Relaxed surfaces of Sb2SeSnGa4 (I-4)

Miller indices refer to the conventional cell with roughly a = 6.1 Å, c = 12.1 Å. A slab's termination, or an adsorbate's site, needn't be the most stable one. Unless it was free, the lattice is the bulk crystal's, which may come from another functional.

A (102) slab (20 Ga, 10 Sb, 5 Se and 5 Sn atoms), relaxed in r2SCAN with the first 8 atoms held:
40
Lattice="6.105 0 0 0 17.113 0 0 0 22.9192" pbc="T T F"
Sb 3.052 2.023 11.446
Ga 4.596 4.218 11.424
Sn 3.052 6.301 11.446
Ga 4.523 8.436 11.418
Se 3.052 10.579 11.446
Sb 3.052 14.857 11.446
Ga 4.634 16.968 11.442
Ga 4.562 12.695 11.502
Sn 2.675 10.685 6.606
Sb 2.852 2.068 6.863
Sb 2.9 6.284 6.973
Se 3.007 14.859 7.232
Ga 4.076 8.635 7.545
Ga 4.154 12.63 7.614
Ga 4.198 4.146 7.747
Ga 4.109 17.022 7.728
Ga 1.658 10.568 9.113
Ga 1.543 2.046 9.211
Se 0.04 4.159 9.344
Ga 1.556 6.331 9.287
Sb 6.085 8.489 9.268
Sb 0.058 12.714 9.332
Ga 1.545 14.925 9.279
Sn 0.044 17.037 9.307
Sb 0.092 8.426 13.525
Se 0.031 17.011 13.544
Sb 0.01 4.092 13.606
Ga 1.579 6.216 13.579
Sn 0.006 12.71 13.615
Ga 1.504 14.853 13.637
Ga 1.595 10.636 13.651
Ga 1.641 1.965 13.774
Ga 4.017 4.055 15.218
Ga 4.183 8.475 15.183
Ga 4.199 17.091 15.226
Ga 4.145 12.629 15.291
Se 3.019 6.345 15.666
Sb 2.897 14.886 15.913
Sb 2.797 10.482 16.048
Sn 2.725 1.968 16.259

A (100) slab (16 Ga, 8 Sb, 4 Se and 4 Sn atoms), relaxed in r2SCAN:
32
Lattice="6.105 0 0 0 11.9904 0 0 0 26.601" pbc="T T F"
Ga 3.67 7.84 8.003
Sn 0.53 3.58 8.199
Ga 2.229 9.856 8.26
Se 3.096 0.033 8.763
Sb 5.95 8.891 8.824
Sb 2.731 5.584 8.957
Ga 1.458 1.741 10.007
Ga 4.912 4.376 10.185
Ga 4.486 10.571 10.326
Ga 1.391 7.378 10.45
Sb 0.028 0.139 11.7
Sb 3.122 3.028 11.71
Sn 2.984 8.983 11.787
Se 6.059 5.97 11.927
Ga 4.586 1.561 13.313
Ga 1.582 4.502 13.322
Ga 4.572 7.556 13.288
Ga 1.47 10.497 13.279
Se 3.098 11.965 14.674
Sn 0.068 2.988 14.814
Sb 3.024 6.134 14.901
Sb 6.035 9.023 14.891
Ga 1.662 1.383 16.151
Ga 4.671 4.576 16.275
Ga 4.246 10.371 16.416
Ga 1.595 7.736 16.594
Sb 0.321 11.579 17.644
Sb 3.208 2.896 17.777
Se 6.062 6.028 17.838
Ga 0.823 3.861 18.341
Sn 2.522 9.576 18.402
Ga 5.487 1.845 18.598

A (102) slab (20 Ga, 10 Sb, 5 Se and 5 Sn atoms), relaxed in r2SCAN with the first 16 atoms held:
40
Lattice="6.105 0 0 0 17.113 0 0 0 24.9675" pbc="T T F"
Sb 3.052 2.023 11.44
Ga 4.596 4.218 11.418
Sn 3.052 6.301 11.44
Ga 4.523 8.436 11.411
Se 3.052 10.579 11.44
Sb 3.052 14.857 11.44
Ga 4.634 16.968 11.435
Ga 4.562 12.695 11.495
Ga 1.471 14.815 13.55
Ga 1.509 1.961 13.634
Sb 0 4.123 13.579
Ga 1.582 6.234 13.574
Sb 0 8.401 13.579
Ga 1.543 10.596 13.556
Sn 0 12.679 13.579
Se 0 16.958 13.579
Sb 2.82 2.215 6.885
Sb 2.934 6.486 7.008
Se 2.861 15.025 7.221
Sn 3.745 11.512 7.33
Ga 4.084 8.85 7.666
Ga 3.945 17.072 7.744
Ga 4.164 4.289 7.76
Ga 1.508 2.018 9.202
Ga 1.806 10.657 9.162
Sb 5.981 12.554 9.213
Ga 1.44 14.864 9.175
Ga 1.545 6.348 9.294
Sb 0.081 8.547 9.329
Sn 6.066 17.012 9.275
Se 0.026 4.18 9.363
Ga 4 3.972 15.177
Ga 4.066 8.347 15.221
Ga 4.05 12.729 15.197
Ga 4.133 17.109 15.184
Se 2.95 6.252 15.725
Sb 2.807 14.912 15.89
Sb 2.79 10.491 16.027
Ga 5.895 10.606 15.954
Sn 2.599 1.95 16.152

A (110) slab (12 Ga, 6 Sb, 3 Se and 3 Sn atoms), relaxed in r2SCAN with the first 8 atoms held:
24
Lattice="7.3877 0 0 -2.3427 7.0064 0 0 0 25.1507" pbc="T T F"
Sb 3.694 0 11.508
Ga 6.168 0.911 11.457
Sn -1.171 3.503 11.508
Ga 1.272 4.371 11.56
Ga 4.989 4.324 13.64
Sb 0 0 13.667
Ga 2.526 0.904 13.694
Se 2.523 3.503 13.667
Sn 3.463 0.13 6.717
Sb 6.103 3.62 7.007
Ga 0.996 4.709 7.709
Ga 5.686 1.132 7.8
Ga 2.551 0.769 9.167
Ga 5.071 4.405 9.315
Se 0 0.005 9.42
Sb 2.558 3.476 9.452
Sb -1.113 3.471 15.846
Ga 1.384 4.369 15.775
Sn 1.417 6.959 15.806
Ga 6.174 0.846 15.862
Ga 2.225 1.076 17.532
Ga 4.653 4.6 17.52
Se 7.349 0.032 17.955
Sb 2.264 3.66 18.222

A (121) slab (16 Ga, 8 Sb, 4 Se and 4 Sn atoms), relaxed in r2SCAN with the first 12 atoms held:
32
Lattice="7.3877 0 0 0.1798 11.3617 0 0 0 24.6567" pbc="T T F"
Sn 1.351 8.941 10.468
Ga 6.296 8.119 10.75
Se 7.388 1.64 11.133
Ga 4.921 0.892 11.47
Sb 6.216 5.701 11.799
Ga 3.742 4.877 12.193
Sb 5.045 9.761 12.464
Ga 2.519 8.915 12.783
Sn 3.694 2.46 13.13
Ga 1.251 1.638 13.412
Se 2.523 6.521 13.795
Ga 7.444 5.772 14.132
Sb 7.284 0.439 7.143
Sn 6.744 3.365 7.255
Ga 5.369 10.657 8.165
Ga 4.4 3.293 8.462
Se 5.189 8.185 8.454
Sb 3.479 0.923 9.193
Ga 3.001 7.403 9.244
Ga 0.998 0.008 9.506
Sb 2.608 4.84 9.742
Ga 7.234 3.968 9.892
Sb 1.263 10.512 14.456
Ga 6.133 9.6 14.911
Sb 7.381 3.263 15.013
Ga 4.881 2.489 15.541
Ga 4.242 6.122 15.739
Ga 2.673 0.387 16.11
Sn 6.554 7.315 16.206
Se 5.04 0.086 16.427
Ga 2.016 2.727 16.598
Sb 3.946 4.141 17.493
